Relaxed structures from a DFT study of these cases, among others:
- the added Al atom (originally bonded to 5 F) carrying 2 acac (the surface has 2 F fewer) on α-AlF3(01-12) with one added AlF3 unit
- the reaction Al(acac)2* + F* → AlF(acac)2(g) at the added Al atom (originally bonded to 5 F) on α-AlF3(01-12) with one added AlF3 unit
- the etch reaction AlF3(s) + 2 Hacac(g) → AlF(acac)2(g) + 2 HF(g) of bulk AlF3 (R-3c)
- the reaction Al(acac)* + F* + Sn(acac)2(g) → Al(acac)2* + SnF(acac)(g) at the added Al atom (originally bonded to 5 F) on α-AlF3(01-12) with one added AlF3 unit
- the reaction Al* + 3 F* + 2 Sn(acac)2(g) → AlF(acac)2(g) + 2 SnF(acac)(g) at the added Al atom (originally bonded to 5 F) on α-AlF3(01-12) with one added AlF3 unit
- the reaction Al* + 3 F* + 2 Hacac(g) → AlF(acac)2(g) + 2 HF(g) at the added Al atom (originally bonded to 5 F) on α-AlF3(01-12) with one added AlF3 unit
- the reaction Al(acac)* + F* + Hacac(g) → Al(acac)2* + HF(g) at the added Al atom (originally bonded to 5 F) on α-AlF3(01-12) with one added AlF3 unit
- the reaction Al* + 3 F* → AlF3(g) at the added Al atom (originally bonded to 5 F) on α-AlF3(01-12) with one added AlF3 unit

They can include metastable forms and reference structures, such as a clean host or a free molecule. Learned potentials proposed many of the starting structures, and made any amorphous part.

A slab (Al49C10F145H14O4), relaxed in r2SCAN+rVV10 with the first 56 atoms held:
222
Lattice="13.872 0 0 0.5614 13.8607 0 0 0 32.5" pbc="T T F"
F 6.68 0.451 6
F 13.616 0.451 6.001
F 3.353 3.916 6
F 10.285 3.914 6.001
F 6.958 7.379 6.001
F 13.898 7.383 6
F 3.633 10.847 6
F 10.57 10.849 6.001
F 1.965 0.369 7.363
F 8.901 0.369 7.363
F 3.991 1.794 7.396
F 10.927 1.794 7.397
F 5.574 3.834 7.363
F 12.509 3.834 7.362
F 0.663 5.26 7.395
F 7.6 5.259 7.396
F 2.246 7.3 7.363
F 9.181 7.299 7.362
F 4.272 8.725 7.396
F 11.207 8.725 7.395
F 5.854 10.765 7.363
F 12.791 10.765 7.363
F 0.944 12.19 7.396
F 7.88 12.19 7.396
Al 0.153 0.141 7.579
Al 7.089 0.141 7.579
Al 3.762 3.606 7.579
Al 10.697 3.606 7.58
Al 0.434 7.072 7.579
Al 7.37 7.071 7.579
Al 4.042 10.536 7.579
Al 10.978 10.537 7.579
Al 3.605 0.18 7.966
Al 10.541 0.18 7.967
Al 0.277 3.646 7.966
Al 7.214 3.645 7.967
Al 3.886 7.111 7.966
Al 10.822 7.111 7.965
Al 0.559 10.576 7.966
Al 7.494 10.576 7.966
F 6.93 1.913 8.076
F 13.866 1.913 8.076
F 2.002 3.298 8.083
F 8.938 3.297 8.086
F 3.603 5.378 8.076
F 10.539 5.378 8.075
F 5.611 6.763 8.085
F 12.546 6.763 8.082
F 7.211 8.843 8.075
F 14.147 8.843 8.077
F 2.283 10.227 8.084
F 9.219 10.228 8.083
F 3.883 12.308 8.076
F 10.819 12.308 8.077
F 5.891 13.693 8.084
F 12.827 13.693 8.084
F 11.079 3.34 9.417
F 0.812 6.801 9.418
F 7.751 6.805 9.421
F 4.423 10.258 9.419
F 11.353 10.27 9.423
F 8.037 13.726 9.413
F 4.127 3.358 9.456
F 1.068 13.756 9.466
F 3.288 0.613 9.604
F 10.251 0.608 9.619
F 6.896 4.08 9.61
F 13.848 4.059 9.616
F 3.575 7.522 9.62
F 10.503 7.539 9.613
F 7.177 11.005 9.613
F 14.115 10.995 9.615
F 4.57 12.398 10.841
F 5.465 0.594 10.854
F 0.667 2.008 10.936
F 7.614 2.016 10.855
F 2.138 4.063 10.921
F 9.065 4.071 10.851
F 4.277 5.478 10.938
F 11.207 5.49 10.877
F 5.738 7.527 10.873
F 12.667 7.534 10.873
F 0.944 8.941 10.864
F 7.882 8.952 10.877
F 2.412 10.986 10.878
F 9.343 10.997 10.876
F 11.492 12.414 10.888
F 12.401 0.604 10.967
Al 7.213 0.281 11.12
Al 10.814 3.746 11.128
Al 0.551 7.206 11.131
Al 7.487 7.208 11.132
Al 4.16 10.671 11.131
Al 11.098 10.676 11.138
Al 0.284 0.269 11.237
Al 3.885 3.734 11.214
Al 3.748 0.267 11.314
Al 0.416 3.744 11.348
Al 7.356 3.745 11.333
Al 10.958 7.216 11.348
Al 7.629 10.681 11.341
Al 10.681 0.286 11.358
Al 4.023 7.209 11.359
Al 0.696 10.666 11.351
F 3.504 2.015 11.623
F 10.416 2.052 11.613
F 5.62 3.402 11.611
F 12.524 3.432 11.603
F 7.109 5.509 11.616
F 14.028 5.515 11.596
F 2.267 6.895 11.619
F 9.203 6.895 11.615
F 3.778 8.978 11.614
F 10.703 8.978 11.616
F 12.808 10.342 11.612
F 5.879 10.355 11.616
F 7.384 12.445 11.614
F 14.315 12.413 11.628
F 2.58 13.779 11.605
F 9.483 13.817 11.598
F 6.916 0.757 12.859
F 10.487 4.222 12.859
F 7.18 7.69 12.866
F 14.106 7.673 12.865
F 10.776 11.135 12.879
F 3.857 11.155 12.877
F 0.07 0.666 12.991
F 7.787 3.455 13.043
F 3.632 4.155 12.964
F 4.74 13.779 13.015
F 11.007 0.006 13.08
F 0.793 3.51 13.053
F 11.338 6.95 13.076
F 4.428 6.983 13.078
F 1.088 10.342 13.06
F 8.018 10.416 13.068
F 4.313 2.088 14.253
F 5.781 4.129 14.343
F 1.22 12.468 14.323
F 2.201 0.658 14.419
F 11.199 2.159 14.425
F 12.645 4.15 14.373
F 0.945 5.626 14.409
F 7.901 5.625 14.369
F 2.402 7.593 14.426
F 9.333 7.588 14.446
F 4.559 9.099 14.446
F 11.471 9.079 14.445
F 12.928 11.034 14.409
F 6.004 11.068 14.417
F 8.176 12.549 14.427
Al 7.324 0.431 14.501
F 9.053 0.665 14.459
Al 10.917 3.893 14.496
Al 0.658 7.354 14.507
Al 7.591 7.356 14.506
Al 4.259 10.835 14.524
Al 11.193 10.821 14.524
Al 4.043 3.832 14.698
Al 0.429 0.351 14.768
Al 3.925 0.409 14.769
Al 7.496 3.885 14.85
Al 10.829 0.402 14.909
Al 0.547 3.864 14.857
Al 4.164 7.327 14.911
Al 11.102 7.329 14.918
Al 0.831 10.8 14.892
Al 7.767 10.796 14.891
F 12.561 0.05 15.04
F 5.694 0.067 15.04
F 0.186 2.11 15.053
F 7.16 2.072 15.131
F 2.316 3.532 15.057
F 9.29 3.558 15.08
F 10.774 5.53 15.133
F 3.85 5.559 15.103
F 5.981 7.023 15.108
F 12.9 7.025 15.095
F 0.523 8.99 15.116
F 7.449 9.005 15.115
F 2.649 10.511 15.123
F 9.56 10.485 15.102
F 4.159 12.501 15.172
F 11.035 12.455 15.153
F 3.833 0.974 16.449
F 4.437 3.377 16.413
F 0.218 4.303 16.448
F 10.547 0.824 16.509
F 7.255 4.314 16.452
F 3.897 7.745 16.506
F 10.82 7.71 16.518
F 0.513 11.116 16.499
F 7.466 11.193 16.488
O 1.398 13.791 16.482
H 8.315 13.084 17.291
C 1.361 0.392 17.538
H 0.27 2.239 17.561
Al 4.676 2.161 17.703
O 5.965 0.93 17.775
H 3.541 12.902 17.823
C 1.151 1.734 17.932
H 9.07 0.044 18.196
C 7.174 1.046 18.25
C 8.568 13.678 18.171
C 2.665 13.26 18.366
H 2.001 12.4 18.486
C 2.086 2.498 18.586
H 2.502 4.581 18.557
O 5.629 3.385 18.651
O 3.311 2.074 18.796
C 7.661 2.213 18.807
H 0.786 4.194 18.808
H 7.367 5.376 18.788
C 6.863 3.354 18.974
C 1.802 3.888 19.034
H 8.315 13.033 19.019
H 8.694 2.243 19.12
H 2.97 13.656 19.329
C 7.416 4.605 19.559
H 8.444 4.49 19.892
H 1.992 3.946 20.109
H 6.785 4.932 20.386
